Relaxed structures: P63/mmc SrCuAs(10-12) on P41212 MgAs4(101)

4 cells of SrCuAs(10-12) on 2 of MgAs4(101), with [10-1-1] along [010]; the film is strained by −1.3% and −4.0% in the plane and +1.8% along its normal. The learned potential PET-MAD placed the film on the substrate, for up to three pairs of terminations. DFT then relaxed up to 6 Å on each side of the interface, with the rest of the substrate held and the rest of the film rigid, and the same atoms of each slab alone.

The interface (224 As, 64 Cu, 40 Mg and 64 Sr atoms), relaxed in r2SCAN+rVV10:
392
Lattice="10.801 0 0 0 16.7407 0 0 0 60.48" pbc="T T F"
As 5.225 2.978 6.716
As 10.625 2.978 6.716
Mg 0.984 0.729 7.001
Mg 6.385 0.729 7.001
As 3.163 6.896 7.448
As 8.563 6.896 7.448
As 4.896 15.334 7.502
As 10.297 15.334 7.502
Mg 1.516 4.723 7.732
Mg 6.917 4.723 7.732
As 0.354 9.462 7.916
As 5.755 9.462 7.916
As 3.266 0.215 8.269
As 8.667 0.215 8.269
As 5.265 11.658 8.399
As 10.666 11.658 8.399
As 1.867 12.971 8.841
As 7.267 12.971 8.841
As 4.599 2.192 8.945
As 10 2.192 8.945
As 4.891 6.103 8.958
As 10.292 6.103 8.958
As 2.426 8.657 8.959
As 7.827 8.657 8.959
As 2.619 3.394 9.674
As 8.019 3.394 9.674
As 0.437 14.798 9.688
As 5.837 14.798 9.688
As 0.49 7.893 10.268
As 5.891 7.893 10.268
As 2.222 16.315 10.372
As 7.622 16.315 10.372
Mg 4.312 10.128 10.593
Mg 9.713 10.128 10.593
As 3.618 5.212 10.864
As 9.018 5.212 10.864
As 2.816 12.314 10.973
As 8.217 12.314 10.973
Mg 1.041 1.891 11.166
Mg 6.442 1.891 11.166
Mg 3.815 14.707 11.836
Mg 9.216 14.707 11.836
As 0.124 4.321 12.024
As 5.524 4.321 12.024
As 0.946 11.466 12.254
As 6.346 11.466 12.254
Mg 1.634 6.549 12.423
Mg 7.035 6.549 12.423
As 4.862 0.358 12.676
As 10.263 0.358 12.676
As 3.238 8.728 12.676
As 8.639 8.728 12.676
As 3.061 1.871 13.29
As 8.461 1.871 13.29
As 5.277 13.215 13.561
As 10.677 13.215 13.561
As 1.754 14.674 14.014
As 7.155 14.674 14.014
As 4.455 3.734 14.128
As 9.855 3.734 14.128
As 5.04 7.905 14.086
As 10.44 7.905 14.086
As 2.34 10.503 14.055
As 7.74 10.503 14.055
As 2.577 5.192 14.58
As 7.977 5.192 14.58
As 0.361 16.536 14.852
As 5.761 16.536 14.852
As 2.162 1.309 15.466
As 7.563 1.309 15.466
As 0.538 9.679 15.466
As 5.939 9.679 15.466
Mg 4.334 11.858 15.719
Mg 9.735 11.858 15.719
As 3.646 6.942 15.887
As 9.047 6.942 15.887
As 2.824 14.087 16.117
As 8.224 14.087 16.117
Mg 1.066 3.671 16.256
Mg 6.467 3.671 16.256
Mg 3.766 16.479 16.997
Mg 9.167 16.479 16.997
As 0.124 6.063 17.136
As 5.524 6.063 17.136
As 0.946 13.208 17.366
As 6.346 13.208 17.366
Mg 1.634 8.292 17.534
Mg 7.035 8.292 17.534
As 4.862 2.1 17.787
As 10.263 2.1 17.787
As 3.238 10.47 17.788
As 8.639 10.47 17.788
As 3.061 3.614 18.402
As 8.461 3.614 18.402
As 5.277 14.957 18.673
As 10.677 14.957 18.673
As 1.754 16.416 19.125
As 7.155 16.416 19.125
As 4.455 5.476 19.239
As 9.855 5.476 19.239
As 5.04 9.647 19.198
As 10.44 9.647 19.198
As 2.34 12.245 19.167
As 7.74 12.245 19.167
As 2.577 6.935 19.692
As 7.977 6.935 19.692
As 0.361 1.537 19.963
As 5.761 1.537 19.963
As 2.162 3.051 20.578
As 7.563 3.051 20.578
As 0.538 11.422 20.577
As 5.939 11.422 20.577
Mg 4.334 13.6 20.831
Mg 9.735 13.6 20.831
As 3.646 8.684 20.999
As 9.047 8.684 20.999
As 2.824 15.829 21.229
As 8.224 15.829 21.229
Mg 1.066 5.413 21.368
Mg 6.467 5.413 21.368
Mg 3.766 1.48 22.109
Mg 9.167 1.48 22.109
As 0.124 7.805 22.248
As 5.524 7.805 22.248
As 0.946 14.95 22.478
As 6.346 14.95 22.478
Mg 1.634 10.034 22.646
Mg 7.035 10.034 22.646
As 4.862 3.843 22.899
As 10.263 3.843 22.899
As 3.238 12.213 22.899
As 8.639 12.213 22.899
As 3.061 5.356 23.513
As 8.461 5.356 23.513
As 5.277 16.699 23.785
As 10.677 16.699 23.785
As 1.754 1.417 24.237
As 7.155 1.417 24.237
As 5.04 11.389 24.31
As 10.44 11.389 24.31
As 2.34 13.987 24.279
As 7.74 13.987 24.279
As 4.455 7.218 24.351
As 9.855 7.218 24.351
As 2.577 8.677 24.804
As 7.977 8.677 24.804
As 0.361 3.28 25.075
As 5.761 3.28 25.075
As 2.162 4.793 25.689
As 7.563 4.793 25.689
As 0.538 13.164 25.689
As 5.939 13.164 25.689
Mg 4.334 15.342 25.942
Mg 9.735 15.342 25.942
As 3.646 10.426 26.111
As 9.047 10.426 26.111
As 2.794 0.79 26.303
As 8.239 0.78 26.312
Mg 6.444 7.204 26.445
Mg 1.07 7.213 26.509
Mg 3.723 3.189 27.043
Mg 9.23 3.202 27.095
As 0.101 9.6 27.42
As 5.518 9.564 27.428
As 6.377 16.56 27.512
As 0.98 16.63 27.607
As 4.699 5.646 27.781
Mg 1.674 11.831 27.752
Mg 7.113 11.779 27.85
As 10.309 5.617 28.019
As 8.733 13.935 28.15
As 3.31 13.976 28.092
As 5.172 1.63 28.556
As 8.505 7.182 28.561
As 10.711 1.719 28.795
As 3.08 7.16 28.758
As 7.098 3.022 28.881
As 1.841 3.072 29.315
As 7.674 15.663 29.448
As 2.496 15.845 29.412
As 10.679 13.342 29.518
As 9.903 8.934 29.568
As 4.501 8.998 29.578
As 5 13.061 29.595
As 5.895 4.951 29.724
As 2.487 10.327 29.806
As 0.507 4.959 30.142
As 8.208 10.597 30.14
As 7.502 6.477 30.612
Mg 9.604 0.376 30.857
As 5.813 14.91 30.924
Mg 4.836 0.734 31.049
As 7.582 2.073 30.993
As 2.395 6.414 31.015
As 0.707 15.124 30.954
As 3.446 11.988 31.222
Mg 8.939 4.314 31.283
As 10.085 11.728 31.27
As 2.563 2.207 31.499
Mg 4.154 4.408 31.518
Sr 1.525 9.029 32.584
Cu 3.931 6.708 33.149
Sr 7.038 10.752 33.089
Cu 4.161 10.926 33.174
Cu 4.31 15.029 33.173
Cu 4.066 2.522 33.32
As 9.273 12.877 33.337
As 9.35 8.732 33.432
As 9.279 0.391 33.496
Sr 1.643 13.002 33.531
Sr 7.035 6.748 33.645
Sr 1.564 0.318 33.663
Sr 1.488 4.564 33.695
Sr 7.125 15.026 33.709
As 9.244 4.608 33.757
Sr 7.04 2.518 33.857
As 4.56 8.798 34.082
Cu 10.156 14.992 34.124
As 4.647 0.409 34.205
As 4.65 4.649 34.211
Cu 10.102 10.803 34.223
Cu 10.103 2.459 34.309
Cu 10.15 6.729 34.28
As 4.714 12.966 34.291
Cu 6.212 8.8 35.951
As 0.861 10.849 36.046
As 0.859 15.004 36.047
Cu 6.247 0.382 36.068
As 0.877 2.474 36.114
Cu 6.27 4.626 36.075
As 0.847 6.682 36.138
Cu 6.279 12.941 36.074
Sr 3.92 10.845 36.44
Sr 3.92 2.499 36.535
Sr 3.899 6.739 36.476
Sr 9.331 12.902 36.52
Sr 3.932 15.025 36.507
Sr 9.345 0.374 36.573
Sr 9.309 8.782 36.55
Sr 9.333 4.6 36.683
Cu 1.633 0.362 36.977
Cu 1.623 4.585 36.997
As 6.951 6.712 37.034
Cu 1.612 8.78 36.966
As 6.967 10.853 37.023
Cu 1.625 12.925 36.969
As 7.019 15.039 37.022
As 6.96 2.491 37.059
As 3.126 0.398 38.883
Cu 8.53 2.49 38.886
As 3.126 4.583 38.883
Cu 8.53 6.675 38.886
As 3.126 8.769 38.883
Cu 8.53 10.86 38.886
As 3.126 12.954 38.883
Cu 8.53 15.045 38.886
Sr 6.214 0.396 39.358
Sr 0.814 2.489 39.357
Sr 6.214 4.582 39.358
Sr 0.814 6.674 39.357
Sr 6.214 8.767 39.358
Sr 0.814 10.859 39.357
Sr 6.214 12.952 39.358
Sr 0.814 15.045 39.357
As 9.303 0.398 39.833
Cu 3.899 2.489 39.829
As 9.303 4.583 39.833
Cu 3.899 6.675 39.829
As 9.303 8.769 39.833
Cu 3.899 10.86 39.829
As 9.303 12.954 39.833
Cu 3.899 15.045 39.829
Cu 0.034 0.397 41.716
As 5.432 2.491 41.713
Cu 0.034 4.582 41.716
As 5.432 6.676 41.713
Cu 0.034 8.767 41.716
As 5.432 10.861 41.713
Cu 0.034 12.953 41.716
As 5.432 15.046 41.713
Sr 3.119 0.397 42.188
Sr 8.52 2.489 42.188
Sr 3.119 4.582 42.188
Sr 8.52 6.674 42.188
Sr 3.119 8.767 42.188
Sr 8.52 10.859 42.188
Sr 3.119 12.952 42.188
Sr 8.52 15.044 42.188
Cu 6.205 0.397 42.66
As 0.807 2.491 42.663
Cu 6.205 4.582 42.66
As 0.807 6.676 42.663
Cu 6.205 8.767 42.66
As 0.807 10.861 42.663
Cu 6.205 12.952 42.66
As 0.807 15.046 42.663
As 7.737 0.398 44.544
Cu 2.34 2.49 44.547
As 7.737 4.583 44.544
Cu 2.34 6.675 44.547
As 7.737 8.769 44.544
Cu 2.34 10.86 44.547
As 7.737 12.954 44.544
Cu 2.34 15.045 44.547
Sr 0.024 0.396 45.019
Sr 5.425 2.489 45.018
Sr 0.024 4.582 45.019
Sr 5.425 6.674 45.018
Sr 0.024 8.767 45.019
Sr 5.425 10.859 45.018
Sr 0.024 12.952 45.019
Sr 5.425 15.045 45.018
As 3.113 0.398 45.494
Cu 8.51 2.489 45.49
As 3.113 4.583 45.494
Cu 8.51 6.675 45.49
As 3.113 8.769 45.494
Cu 8.51 10.86 45.49
As 3.113 12.954 45.494
Cu 8.51 15.045 45.49
Cu 4.646 0.397 47.377
As 10.043 2.491 47.374
Cu 4.646 4.582 47.377
As 10.043 6.676 47.374
Cu 4.646 8.767 47.377
As 10.043 10.861 47.374
Cu 4.646 12.953 47.377
As 10.043 15.046 47.374
Sr 7.731 0.397 47.848
Sr 2.33 2.489 47.849
Sr 7.731 4.582 47.848
Sr 2.33 6.674 47.849
Sr 7.731 8.767 47.848
Sr 2.33 10.859 47.849
Sr 7.731 12.952 47.848
Sr 2.33 15.044 47.849
Cu 0.015 0.397 48.32
As 5.419 2.491 48.324
Cu 0.015 4.582 48.32
As 5.419 6.676 48.324
Cu 0.015 8.767 48.32
As 5.419 10.861 48.324
Cu 0.015 12.952 48.32
As 5.419 15.046 48.324
As 1.575 0.398 50.22
Cu 6.949 2.488 50.191
As 1.575 4.583 50.22
Cu 6.949 6.673 50.191
As 1.575 8.768 50.22
Cu 6.949 10.859 50.191
As 1.575 12.954 50.22
Cu 6.949 15.044 50.191
Sr 4.637 0.397 50.577
Sr 4.637 4.582 50.577
Sr 4.637 8.767 50.577
Sr 4.637 12.953 50.577
Sr 10.048 2.489 50.657
Sr 10.048 6.674 50.657
Sr 10.048 10.859 50.657
Sr 10.048 15.044 50.657
As 7.695 0.398 51.137
As 7.695 4.583 51.137
As 7.695 8.768 51.137
As 7.695 12.954 51.137
Cu 2.317 2.489 51.195
Cu 2.317 6.674 51.195
Cu 2.317 10.859 51.195
Cu 2.317 15.044 51.195
Cu 9.317 0.394 52.985
Cu 9.317 4.579 52.985
Cu 9.317 8.764 52.985
Cu 9.317 12.95 52.985
As 3.892 2.49 53.076
As 3.892 6.676 53.076
As 3.892 10.861 53.076
As 3.892 15.046 53.076
Sr 7.082 2.489 53.434
Sr 7.082 6.674 53.434
Sr 7.082 10.859 53.434
Sr 7.082 15.044 53.434
Cu 4.59 0.399 53.606
Cu 4.59 4.584 53.606
Cu 4.59 8.769 53.606
Cu 4.59 12.954 53.606
Sr 1.474 0.396 53.657
Sr 1.474 4.581 53.657
Sr 1.474 8.766 53.657
Sr 1.474 12.951 53.657
As 10.096 2.489 53.836
As 10.096 6.674 53.836
As 10.096 10.859 53.836
As 10.096 15.044 53.836

The strained slab of P63/mmc SrCuAs(10-12) alone (64 As, 64 Cu and 64 Sr atoms), relaxed in r2SCAN+rVV10:
192
Lattice="10.801 0 0 0 16.7407 0 0 0 33.6" pbc="T T F"
As 9.309 0.39 6.566
As 9.309 4.575 6.566
As 9.309 8.76 6.566
As 9.309 12.945 6.566
Cu 4.089 2.483 6.739
Sr 7.162 2.482 6.704
Cu 4.089 6.668 6.739
Sr 7.162 6.668 6.705
Cu 4.089 10.853 6.739
Sr 7.162 10.853 6.705
Cu 4.089 15.038 6.739
Sr 7.162 15.038 6.705
Sr 1.53 0.389 6.998
Sr 1.531 4.574 6.998
Sr 1.53 8.76 6.998
Sr 1.53 12.945 6.998
As 4.699 0.39 7.317
As 4.699 4.575 7.317
As 4.699 8.761 7.317
As 4.699 12.946 7.317
Cu 10.12 2.482 7.394
Cu 10.121 6.668 7.394
Cu 10.12 10.853 7.394
Cu 10.12 15.038 7.394
Cu 6.298 0.39 9.197
Cu 6.298 4.575 9.197
Cu 6.298 8.76 9.197
Cu 6.298 12.945 9.197
As 0.919 2.482 9.27
As 0.919 6.667 9.27
As 0.919 10.852 9.27
As 0.919 15.038 9.27
Sr 9.359 0.389 9.711
Sr 9.359 4.575 9.711
Sr 9.359 8.76 9.711
Sr 9.359 12.945 9.711
Sr 3.969 2.482 9.807
Sr 3.969 6.668 9.807
Sr 3.969 10.853 9.807
Sr 3.969 15.038 9.807
Cu 1.659 0.39 10.211
As 7.018 2.482 10.184
Cu 1.659 4.575 10.211
As 7.018 6.667 10.184
Cu 1.659 8.76 10.211
As 7.018 10.852 10.184
Cu 1.659 12.945 10.211
As 7.018 15.038 10.184
As 3.182 0.391 12.079
Cu 8.586 2.482 12.082
As 3.182 4.576 12.079
Cu 8.586 6.667 12.082
As 3.182 8.761 12.079
Cu 8.586 10.852 12.082
As 3.182 12.946 12.079
Cu 8.586 15.038 12.082
Sr 6.27 0.389 12.554
Sr 0.87 2.482 12.553
Sr 6.27 4.574 12.554
Sr 0.87 6.667 12.553
Sr 6.27 8.759 12.554
Sr 0.87 10.852 12.553
Sr 6.27 12.944 12.554
Sr 0.87 15.037 12.553
As 9.359 0.391 13.029
Cu 3.955 2.482 13.025
As 9.359 4.576 13.029
Cu 3.955 6.667 13.025
As 9.359 8.761 13.029
Cu 3.955 10.852 13.025
As 9.359 12.946 13.029
Cu 3.955 15.037 13.025
Cu 0.09 0.39 14.912
As 5.488 2.483 14.909
Cu 0.09 4.575 14.912
As 5.488 6.669 14.909
Cu 0.09 8.76 14.912
As 5.488 10.854 14.909
Cu 0.09 12.945 14.912
As 5.488 15.039 14.909
Sr 3.175 0.389 15.384
Sr 8.575 2.482 15.385
Sr 3.175 4.574 15.384
Sr 8.575 6.667 15.385
Sr 3.175 8.759 15.384
Sr 8.575 10.852 15.385
Sr 3.175 12.945 15.384
Sr 8.575 15.037 15.385
Cu 6.261 0.389 15.856
As 0.863 2.483 15.86
Cu 6.261 4.575 15.856
As 0.863 6.669 15.86
Cu 6.261 8.76 15.856
As 0.863 10.854 15.86
Cu 6.261 12.945 15.856
As 0.863 15.039 15.86
As 7.793 0.391 17.74
Cu 2.396 2.482 17.743
As 7.793 4.576 17.74
Cu 2.396 6.667 17.743
As 7.793 8.761 17.74
Cu 2.396 10.852 17.743
As 7.793 12.946 17.74
Cu 2.396 15.038 17.743
Sr 0.08 0.389 18.215
Sr 5.481 2.482 18.214
Sr 0.08 4.574 18.215
Sr 5.481 6.667 18.214
Sr 0.08 8.759 18.215
Sr 5.481 10.852 18.214
Sr 0.08 12.944 18.215
Sr 5.481 15.037 18.214
As 3.169 0.391 18.69
Cu 8.566 2.482 18.686
As 3.169 4.576 18.69
Cu 8.566 6.667 18.686
As 3.169 8.761 18.69
Cu 8.566 10.852 18.686
As 3.169 12.946 18.69
Cu 8.566 15.037 18.686
Cu 4.702 0.39 20.573
As 10.099 2.483 20.57
Cu 4.702 4.575 20.573
As 10.099 6.669 20.57
Cu 4.702 8.76 20.573
As 10.099 10.854 20.57
Cu 4.702 12.945 20.573
As 10.099 15.039 20.57
Sr 7.787 0.389 21.044
Sr 2.386 2.482 21.045
Sr 7.787 4.574 21.044
Sr 2.386 6.667 21.045
Sr 7.787 8.759 21.044
Sr 2.386 10.852 21.045
Sr 7.787 12.945 21.044
Sr 2.386 15.037 21.045
Cu 0.071 0.389 21.516
As 5.475 2.483 21.52
Cu 0.071 4.575 21.516
As 5.475 6.669 21.52
Cu 0.071 8.76 21.516
As 5.475 10.854 21.52
Cu 0.071 12.945 21.516
As 5.475 15.039 21.52
As 1.631 0.391 23.416
Cu 7.005 2.481 23.387
As 1.631 4.576 23.416
Cu 7.005 6.666 23.387
As 1.631 8.761 23.416
Cu 7.005 10.851 23.387
As 1.631 12.946 23.416
Cu 7.005 15.036 23.387
Sr 4.693 0.39 23.773
Sr 4.693 4.575 23.773
Sr 4.693 8.76 23.773
Sr 4.693 12.945 23.773
Sr 10.104 2.482 23.854
Sr 10.104 6.667 23.854
Sr 10.104 10.852 23.854
Sr 10.104 15.037 23.854
As 7.751 0.391 24.333
As 7.751 4.576 24.333
As 7.751 8.761 24.333
As 7.751 12.946 24.333
Cu 2.373 2.481 24.391
Cu 2.373 6.666 24.391
Cu 2.373 10.851 24.391
Cu 2.373 15.037 24.391
Cu 9.373 0.387 26.181
Cu 9.373 4.572 26.181
Cu 9.373 8.757 26.181
Cu 9.373 12.942 26.181
As 3.948 2.483 26.272
As 3.948 6.668 26.272
As 3.948 10.853 26.272
As 3.948 15.039 26.272
Sr 7.138 2.482 26.631
Sr 7.138 6.667 26.631
Sr 7.138 10.852 26.631
Sr 7.138 15.037 26.631
Cu 4.646 0.391 26.802
Cu 4.646 4.576 26.802
Cu 4.646 8.762 26.802
Cu 4.646 12.947 26.802
Sr 1.53 0.388 26.854
Sr 1.53 4.573 26.854
Sr 1.53 8.758 26.854
Sr 1.53 12.944 26.854
As 10.152 2.482 27.032
As 10.152 6.667 27.032
As 10.152 10.852 27.032
As 10.152 15.037 27.032
